Relaxed point defects in SrNb8O14 (Pbam)

Each is one defect in a periodic cell, named by the atoms that it adds and removes. Nearby atoms may have rearranged, and its site needn't be the most stable one. Unless it was free, the lattice is the bulk crystal's, which may come from another functional.

One interstitial Si atom (Nb32O56SiSr4, charge +2), loosely relaxed in r2SCAN:
93
Lattice="9.2551 0 5.9489 -9.2551 0 5.9489 0 -10.2815 5.9489" pbc="T T T"
O 0.01 -0.013 2.697
Nb 1.209 -1.791 2.785
O 0.003 -5.148 2.981
O -2.426 -1.833 2.982
O 0.087 -2.6 4.379
O 2.286 -0.957 4.357
O -2.433 -4.172 4.534
O -4.593 -2.593 4.466
O -0.097 -7.666 4.63
Nb -1.193 -5.8 4.611
Nb 1.196 -4.349 4.578
Nb 5.749 -0.863 4.6
Nb -3.459 -0.774 4.568
Sr 0.034 -0.316 5.074
Nb -5.705 -1.689 5.923
O -2.139 -1.526 5.941
Nb 1.15 -6.8 5.994
O -2.465 -6.687 5.973
Sr -4.637 -5.127 5.958
Sr 4.637 -5.134 5.954
O 2.473 -3.59 5.959
Nb -1.087 -3.397 5.964
Nb 3.499 -1.707 5.953
O 7.07 -1.582 5.975
Sr -9.217 -0.046 5.986
Nb -1.183 -5.891 7.344
Nb 1.168 -4.334 7.334
Nb -3.434 -0.802 7.33
Nb 5.771 -0.805 7.343
O -2.251 -9.391 7.401
O -0.037 -7.708 7.41
O 4.626 -7.652 7.421
O 2.44 -6.008 7.433
O -2.413 -4.221 7.406
O 6.837 -4.246 7.395
O -4.569 -2.588 7.403
O 4.655 -2.635 7.419
O 0.04 -2.523 7.441
O -7.003 -0.859 7.366
O 2.231 -0.923 7.451
Nb -1.079 -8.604 8.83
O -4.639 -10.276 8.928
O 2.454 -8.444 8.91
O -2.195 -6.973 8.906
Nb -5.715 -6.827 8.94
Nb 3.571 -6.819 8.932
O -4.638 -5.149 8.86
O 0.002 -5.141 8.931
Nb -3.556 -3.489 8.927
O -6.991 -3.398 8.87
Nb 5.686 -3.448 8.922
O 2.214 -3.282 8.945
O -2.452 -1.853 8.945
Nb 1.116 -1.71 8.933
O 6.872 -6.753 8.98
O 4.604 -5.119 8.992
O -2.191 -9.395 10.403
O -0.054 -7.797 10.415
O -4.649 -7.67 10.441
O 4.598 -7.694 10.432
O -2.43 -4.288 10.427
O 0.037 -2.533 10.423
O 2.185 -0.858 10.447
Nb -5.786 -9.477 10.528
Nb 3.456 -9.509 10.511
O 2.402 -6.072 10.465
O -6.813 -6.03 10.461
Nb -1.162 -5.978 10.521
Nb 1.171 -4.38 10.524
O -4.597 -2.668 10.453
O 6.984 -9.486 10.551
O -7.054 -8.688 11.92
O 2.162 -8.749 11.87
Nb -3.488 -8.579 11.879
Nb 1.103 -6.894 11.879
O -2.469 -6.696 11.907
O 2.46 -3.59 11.892
Nb -1.127 -3.464 11.865
Nb 5.664 -8.579 11.963
Nb 1.172 -4.428 13.247
Nb -5.74 -9.465 13.271
Nb 3.426 -9.51 13.273
O 2.399 -6.092 13.347
Nb -1.194 -5.909 13.278
O 0.069 -2.571 13.288
Si -0.281 -9.544 13.415
O 4.553 -7.68 13.386
O -2.109 -9.352 13.506
O -0.132 -7.79 13.575
O -4.58 -10.272 14.875
O 2.418 -8.446 14.887
O -0.051 -10.07 14.997
Nb -1.396 -8.334 15.299

One interstitial Si atom (Nb32O56SiSr4, charge +4), loosely relaxed in r2SCAN:
93
Lattice="9.2551 0 5.9489 -9.2551 0 5.9489 0 -10.2815 5.9489" pbc="T T T"
Sr 0.065 -0.101 0.099
O -2.423 -1.88 2.957
Nb 1.053 -1.731 2.953
O -0.009 -0.022 2.961
O 2.22 -0.887 4.438
Nb 1.135 -4.366 4.544
O -2.444 -4.263 4.495
O 0.036 -2.523 4.482
Nb -3.47 -0.809 4.541
Nb -1.224 -5.925 4.575
Nb 5.784 -0.842 4.583
Sr 0.059 -0.088 5.788
Nb 1.09 -6.841 5.938
O 2.43 -3.588 5.91
Nb -1.132 -3.451 5.939
Nb -5.751 -1.709 5.922
Nb 3.503 -1.71 5.936
O -2.14 -1.517 5.948
O 7.115 -1.521 5.911
O -2.494 -6.712 5.955
Sr -4.623 -5.064 6.006
Nb -1.184 -5.952 7.319
O 2.484 -6.046 7.287
Nb 1.147 -4.35 7.296
Nb -3.471 -0.843 7.278
Nb 5.786 -0.813 7.319
O -2.194 -9.406 7.356
O -0.03 -7.758 7.413
O -2.441 -4.266 7.388
O 6.811 -4.266 7.366
O -4.597 -2.607 7.401
O 0.036 -2.562 7.405
O 4.655 -2.641 7.392
O -7.039 -0.885 7.418
O 2.169 -0.897 7.39
O 4.76 -7.798 7.65
O 4.785 -10.02 8.904
Nb -1.055 -8.618 8.901
O 2.472 -8.404 8.903
Si 5.837 -8.406 8.903
O 6.991 -7.133 8.905
O -2.203 -7.008 8.906
Nb -5.772 -6.818 8.904
Nb 3.356 -6.653 8.904
O 0.022 -5.173 8.905
O 4.669 -5.226 8.91
O -4.669 -5.144 8.9
Nb -3.547 -3.506 8.905
Nb 5.692 -3.46 8.904
O 2.249 -3.373 8.905
O -7.084 -3.342 8.902
O -2.479 -1.845 8.906
Nb 1.149 -1.791 8.901
O -0.039 -0.091 8.927
O 4.623 -0.006 8.903
O 6.838 -9.251 10.155
O 4.761 -7.798 10.158
O -0.032 -7.758 10.396
O -4.714 -7.672 10.424
O -6.879 -6.042 10.409
O -2.444 -4.268 10.421
O -4.598 -2.606 10.407
O 0.039 -2.564 10.405
O 4.656 -2.639 10.417
O 2.175 -0.902 10.418
Nb -5.823 -9.509 10.485
Nb 3.415 -9.517 10.539
O -2.192 -9.405 10.454
O 9.182 -7.809 10.501
Nb -1.182 -5.954 10.493
O 2.482 -6.049 10.521
Nb 1.147 -4.351 10.513
Nb -3.526 -8.591 11.782
Sr -4.623 -5.066 11.807
O -7.09 -8.704 11.883
O 2.165 -8.703 11.872
Nb 1.089 -6.841 11.872
O -2.496 -6.713 11.854
O 2.431 -3.589 11.898
Nb -1.132 -3.455 11.869
Nb 5.731 -8.589 11.976
Nb -5.839 -9.518 13.216
Nb -1.223 -5.929 13.234
Nb 3.432 -9.509 13.269
O -0.077 -7.818 13.253
O 4.541 -7.673 13.332
O 2.378 -6.043 13.346
Nb 1.133 -4.369 13.263
O 0.036 -2.524 13.324
O -2.419 -9.251 13.604
Nb -0.674 -8.655 14.856
O 2.326 -8.447 14.85
O -0.05 -5.192 14.853
